Relaxed structures from a DFT study of Ta(CH3NCH2) adsorbed on N-terminated ε-TaN(10-11)

They can include metastable forms and reference structures, such as a clean host or a free molecule. Learned potentials proposed many of the starting structures, and made any amorphous part.

A slab (C2H5N49Ta49), relaxed in rev-vdW-DF2 with the first 56 atoms held:
105
Lattice="10.7408 0 0 0 10.4199 0 0 0 27.5" pbc="T T F"
N 3.712 1.023 6
N 9.083 3.628 6
N 3.712 6.233 6
N 9.083 8.838 6
Ta 5.541 0 6.553
Ta 0.17 2.605 6.553
Ta 5.541 5.21 6.553
Ta 0.17 7.815 6.553
Ta 2.224 0 6.961
N 7.594 0.559 6.961
Ta 7.594 2.605 6.961
N 2.224 3.164 6.961
Ta 2.224 5.21 6.961
N 7.594 5.769 6.961
Ta 7.594 7.815 6.961
N 2.224 8.374 6.961
Ta 9.648 0 7.369
Ta 4.277 2.605 7.369
Ta 9.648 5.21 7.369
Ta 4.277 7.815 7.369
N 0.735 1.023 7.922
N 6.106 3.628 7.922
N 0.735 6.233 7.922
N 6.106 8.838 7.922
N 5.292 1.023 8.447
N 10.662 3.628 8.447
N 5.292 6.233 8.447
N 10.662 8.838 8.447
Ta 7.12 0 9
Ta 1.75 2.605 9
Ta 7.12 5.21 9
Ta 1.75 7.815 9
Ta 3.803 0 9.408
N 9.174 0.559 9.408
Ta 9.174 2.605 9.408
N 3.803 3.164 9.408
Ta 3.803 5.21 9.408
N 9.174 5.769 9.408
Ta 9.174 7.815 9.408
N 3.803 8.374 9.408
Ta 0.486 0 9.816
Ta 5.857 2.605 9.816
Ta 0.486 5.21 9.816
Ta 5.857 7.815 9.816
N 2.315 1.023 10.369
N 7.685 3.628 10.369
N 2.315 6.233 10.369
N 7.685 8.838 10.369
N 6.872 1.023 10.894
N 1.501 3.628 10.894
N 6.872 6.233 10.894
N 1.501 8.838 10.894
Ta 8.7 0 11.447
Ta 3.33 2.605 11.447
Ta 8.7 5.21 11.447
Ta 3.33 7.815 11.447
N 0.02 0.562 11.838
Ta 5.397 5.185 11.849
N 5.378 8.365 11.847
Ta 0.018 2.597 11.856
N 5.38 3.146 11.86
N 0.015 5.771 11.858
Ta 0.023 7.812 11.864
Ta 5.383 10.408 11.852
Ta 7.434 2.611 12.265
Ta 2.074 5.21 12.267
Ta 7.43 7.807 12.264
Ta 2.072 10.413 12.28
N 3.896 1.014 12.811
N 9.27 3.63 12.805
N 3.915 6.22 12.787
N 9.254 8.835 12.789
N 8.392 1.012 13.332
N 3.041 3.603 13.337
N 8.421 6.223 13.344
N 3.061 8.797 13.343
Ta 10.26 0.045 13.872
Ta 4.989 2.585 13.939
Ta 10.347 5.247 13.938
Ta 4.985 7.797 13.919
N 1.598 0.609 14.305
Ta 1.487 2.649 14.287
N 7.003 3.191 14.319
Ta 6.874 5.203 14.269
N 1.654 5.795 14.333
Ta 1.539 7.807 14.301
N 6.997 8.369 14.34
Ta 6.859 10.39 14.26
Ta 9.096 2.647 14.605
Ta 3.728 5.238 14.596
Ta 9.081 7.872 14.589
Ta 3.704 10.357 14.705
N 5.412 0.965 15.141
N 0 3.627 15.158
N 5.382 6.171 15.164
N 10.721 8.864 15.325
Ta 1.242 10.163 16.15
C 3.357 0.061 17.027
H 4.169 9.707 16.959
H 3.789 1.019 17.363
N 2.225 10.04 17.826
C 2.415 9.807 19.238
H 3.134 8.987 19.408
H 2.812 0.291 19.735
H 1.458 9.538 19.706

A slab (C2H5N49Ta49), relaxed in rev-vdW-DF2 with the first 56 atoms held:
105
Lattice="10.7408 0 0 0 10.4199 0 0 0 27.5" pbc="T T F"
N 3.712 1.023 6
N 9.083 3.628 6
N 3.712 6.233 6
N 9.083 8.838 6
Ta 5.541 0 6.553
Ta 0.17 2.605 6.553
Ta 5.541 5.21 6.553
Ta 0.17 7.815 6.553
Ta 2.224 0 6.961
N 7.594 0.559 6.961
Ta 7.594 2.605 6.961
N 2.224 3.164 6.961
Ta 2.224 5.21 6.961
N 7.594 5.769 6.961
Ta 7.594 7.815 6.961
N 2.224 8.374 6.961
Ta 9.648 0 7.369
Ta 4.277 2.605 7.369
Ta 9.648 5.21 7.369
Ta 4.277 7.815 7.369
N 0.735 1.023 7.922
N 6.106 3.628 7.922
N 0.735 6.233 7.922
N 6.106 8.838 7.922
N 5.292 1.023 8.447
N 10.662 3.628 8.447
N 5.292 6.233 8.447
N 10.662 8.838 8.447
Ta 7.12 0 9
Ta 1.75 2.605 9
Ta 7.12 5.21 9
Ta 1.75 7.815 9
Ta 3.803 0 9.408
N 9.174 0.559 9.408
Ta 9.174 2.605 9.408
N 3.803 3.164 9.408
Ta 3.803 5.21 9.408
N 9.174 5.769 9.408
Ta 9.174 7.815 9.408
N 3.803 8.374 9.408
Ta 0.486 0 9.816
Ta 5.857 2.605 9.816
Ta 0.486 5.21 9.816
Ta 5.857 7.815 9.816
N 2.315 1.023 10.369
N 7.685 3.628 10.369
N 2.315 6.233 10.369
N 7.685 8.838 10.369
N 6.872 1.023 10.894
N 1.501 3.628 10.894
N 6.872 6.233 10.894
N 1.501 8.838 10.894
Ta 8.7 0 11.447
Ta 3.33 2.605 11.447
Ta 8.7 5.21 11.447
Ta 3.33 7.815 11.447
N 0.009 0.543 11.849
Ta 0.018 2.586 11.849
N 5.396 3.181 11.834
Ta 5.388 5.212 11.852
N 0.01 5.754 11.858
Ta 0.024 7.793 11.851
N 5.385 8.377 11.855
Ta 5.393 10.418 11.869
Ta 7.453 2.593 12.261
Ta 2.064 5.216 12.265
Ta 7.439 7.81 12.275
Ta 2.061 10.408 12.263
N 3.883 1.023 12.786
N 9.278 3.612 12.801
N 3.901 6.236 12.807
N 9.281 8.824 12.794
N 3.034 3.623 13.332
N 8.392 6.193 13.349
N 3.054 8.829 13.342
N 8.441 0.986 13.362
Ta 4.899 2.645 13.864
Ta 10.352 5.198 13.928
Ta 4.975 7.842 13.94
Ta 10.358 10.401 13.922
N 6.986 3.207 14.24
N 1.632 0.544 14.341
Ta 1.503 2.568 14.256
N 1.632 5.797 14.319
Ta 1.508 7.809 14.271
N 7.02 8.403 14.338
Ta 6.911 10.413 14.309
Ta 6.901 5.261 14.448
Ta 3.721 0.068 14.592
Ta 3.718 5.264 14.604
Ta 9.099 7.822 14.6
Ta 9.06 2.59 14.696
N 0.062 3.555 15.128
N 5.329 6.261 15.196
N 0.009 8.771 15.163
N 5.379 1.032 15.328
Ta 6.51 2.552 16.055
H 9.23 4.255 16.538
N 7.105 4.468 16.675
C 8.327 3.685 16.805
H 5.755 5.758 17.644
H 8.473 3.259 17.821
C 6.77 5.364 17.779
H 7.473 6.217 17.816
H 6.835 4.827 18.743

A slab (C2H5N49Ta49), relaxed in rev-vdW-DF2 with the first 56 atoms held:
105
Lattice="10.7408 0 0 0 10.4199 0 0 0 27.5" pbc="T T F"
N 3.712 1.023 6
N 9.083 3.628 6
N 3.712 6.233 6
N 9.083 8.838 6
Ta 5.541 0 6.553
Ta 0.17 2.605 6.553
Ta 5.541 5.21 6.553
Ta 0.17 7.815 6.553
Ta 2.224 0 6.961
N 7.594 0.559 6.961
Ta 7.594 2.605 6.961
N 2.224 3.164 6.961
Ta 2.224 5.21 6.961
N 7.594 5.769 6.961
Ta 7.594 7.815 6.961
N 2.224 8.374 6.961
Ta 9.648 0 7.369
Ta 4.277 2.605 7.369
Ta 9.648 5.21 7.369
Ta 4.277 7.815 7.369
N 0.735 1.023 7.922
N 6.106 3.628 7.922
N 0.735 6.233 7.922
N 6.106 8.838 7.922
N 5.292 1.023 8.447
N 10.662 3.628 8.447
N 5.292 6.233 8.447
N 10.662 8.838 8.447
Ta 7.12 0 9
Ta 1.75 2.605 9
Ta 7.12 5.21 9
Ta 1.75 7.815 9
Ta 3.803 0 9.408
N 9.174 0.559 9.408
Ta 9.174 2.605 9.408
N 3.803 3.164 9.408
Ta 3.803 5.21 9.408
N 9.174 5.769 9.408
Ta 9.174 7.815 9.408
N 3.803 8.374 9.408
Ta 0.486 0 9.816
Ta 5.857 2.605 9.816
Ta 0.486 5.21 9.816
Ta 5.857 7.815 9.816
N 2.315 1.023 10.369
N 7.685 3.628 10.369
N 2.315 6.233 10.369
N 7.685 8.838 10.369
N 6.872 1.023 10.894
N 1.501 3.628 10.894
N 6.872 6.233 10.894
N 1.501 8.838 10.894
Ta 8.7 0 11.447
Ta 3.33 2.605 11.447
Ta 8.7 5.21 11.447
Ta 3.33 7.815 11.447
Ta 0.016 7.8 11.848
N 5.392 8.376 11.84
N 0.012 0.544 11.859
Ta 0.026 2.584 11.851
N 5.385 3.166 11.86
Ta 5.39 5.209 11.863
N 0.004 5.756 11.859
Ta 5.394 10.411 11.86
Ta 2.064 0.014 12.265
Ta 7.443 2.599 12.269
Ta 2.052 5.199 12.274
Ta 7.443 7.798 12.27
N 3.905 1.024 12.806
N 9.286 3.614 12.794
N 3.876 6.237 12.789
N 9.268 8.838 12.786
N 8.404 0.987 13.335
N 8.424 6.164 13.35
N 3.031 8.838 13.317
N 3.054 3.621 13.357
Ta 4.982 2.637 13.94
Ta 10.337 5.179 13.93
Ta 4.883 7.862 13.875
Ta 10.348 10.394 13.935
Ta 6.871 0.013 14.337
N 1.636 0.584 14.32
Ta 1.504 2.591 14.274
N 7.022 3.19 14.332
Ta 6.869 5.198 14.296
Ta 1.523 7.798 14.253
N 6.966 8.378 14.284
N 1.619 5.768 14.353
Ta 3.728 0.041 14.606
Ta 9.091 2.596 14.593
Ta 3.702 5.298 14.595
Ta 9.094 7.763 14.64
N 0.067 8.778 15.133
N 5.372 1.016 15.162
N 0 3.543 15.17
N 5.348 6.299 15.354
Ta 6.713 7.507 16.107
C 9.681 6.318 16.368
H 9.356 5.284 16.525
H 10.662 6.517 16.825
N 8.679 7.282 16.763
H 9.943 8.792 17.582
C 9.027 8.234 17.837
H 8.215 8.982 17.946
H 9.151 7.7 18.792

A slab (C2H5N49Ta49), relaxed in rev-vdW-DF2 with the first 56 atoms held:
105
Lattice="10.7408 0 0 0 10.4199 0 0 0 27.5" pbc="T T F"
N 3.712 1.023 6
N 9.083 3.628 6
N 3.712 6.233 6
N 9.083 8.838 6
Ta 5.541 0 6.553
Ta 0.17 2.605 6.553
Ta 5.541 5.21 6.553
Ta 0.17 7.815 6.553
Ta 2.224 0 6.961
N 7.594 0.559 6.961
Ta 7.594 2.605 6.961
N 2.224 3.164 6.961
Ta 2.224 5.21 6.961
N 7.594 5.769 6.961
Ta 7.594 7.815 6.961
N 2.224 8.374 6.961
Ta 9.648 0 7.369
Ta 4.277 2.605 7.369
Ta 9.648 5.21 7.369
Ta 4.277 7.815 7.369
N 0.735 1.023 7.922
N 6.106 3.628 7.922
N 0.735 6.233 7.922
N 6.106 8.838 7.922
N 5.292 1.023 8.447
N 10.662 3.628 8.447
N 5.292 6.233 8.447
N 10.662 8.838 8.447
Ta 7.12 0 9
Ta 1.75 2.605 9
Ta 7.12 5.21 9
Ta 1.75 7.815 9
Ta 3.803 0 9.408
N 9.174 0.559 9.408
Ta 9.174 2.605 9.408
N 3.803 3.164 9.408
Ta 3.803 5.21 9.408
N 9.174 5.769 9.408
Ta 9.174 7.815 9.408
N 3.803 8.374 9.408
Ta 0.486 0 9.816
Ta 5.857 2.605 9.816
Ta 0.486 5.21 9.816
Ta 5.857 7.815 9.816
N 2.315 1.023 10.369
N 7.685 3.628 10.369
N 2.315 6.233 10.369
N 7.685 8.838 10.369
N 6.872 1.023 10.894
N 1.501 3.628 10.894
N 6.872 6.233 10.894
N 1.501 8.838 10.894
Ta 8.7 0 11.447
Ta 3.33 2.605 11.447
Ta 8.7 5.21 11.447
Ta 3.33 7.815 11.447
N 0.02 0.56 11.837
N 5.377 8.364 11.847
Ta 0.018 2.595 11.854
N 5.381 3.146 11.861
Ta 5.396 5.185 11.851
N 0.014 5.769 11.858
Ta 0.024 7.81 11.864
Ta 5.385 10.407 11.854
Ta 7.436 2.612 12.268
Ta 2.072 5.212 12.268
Ta 7.428 7.806 12.264
Ta 2.08 10.408 12.279
N 3.9 1.014 12.803
N 9.273 3.629 12.807
N 3.914 6.222 12.787
N 9.25 8.836 12.783
N 8.399 1.011 13.338
N 3.038 3.602 13.334
N 8.421 6.222 13.347
N 3.053 8.802 13.344
Ta 10.263 0.041 13.87
Ta 4.984 2.58 13.94
Ta 10.35 5.247 13.937
Ta 4.982 7.803 13.922
N 1.6 0.587 14.322
Ta 1.486 2.637 14.281
N 7.006 3.188 14.322
Ta 6.872 5.2 14.27
N 1.655 5.803 14.33
Ta 1.52 7.814 14.293
N 6.993 8.37 14.338
Ta 6.861 10.39 14.259
Ta 9.106 2.644 14.609
Ta 3.73 5.23 14.595
Ta 9.078 7.874 14.583
Ta 3.721 10.349 14.72
N 5.415 0.966 15.148
N 0.015 3.632 15.152
N 5.377 6.171 15.165
N 10.725 8.862 15.319
Ta 1.176 10.187 16.172
N 3.246 10.215 16.81
H 3.634 1.842 17.173
H 3.014 8.117 17.172
C 2.571 9.08 17.441
C 3.078 1.002 17.605
H 1.974 1.339 17.634
H 2.481 9.199 18.534
H 3.338 0.836 18.662
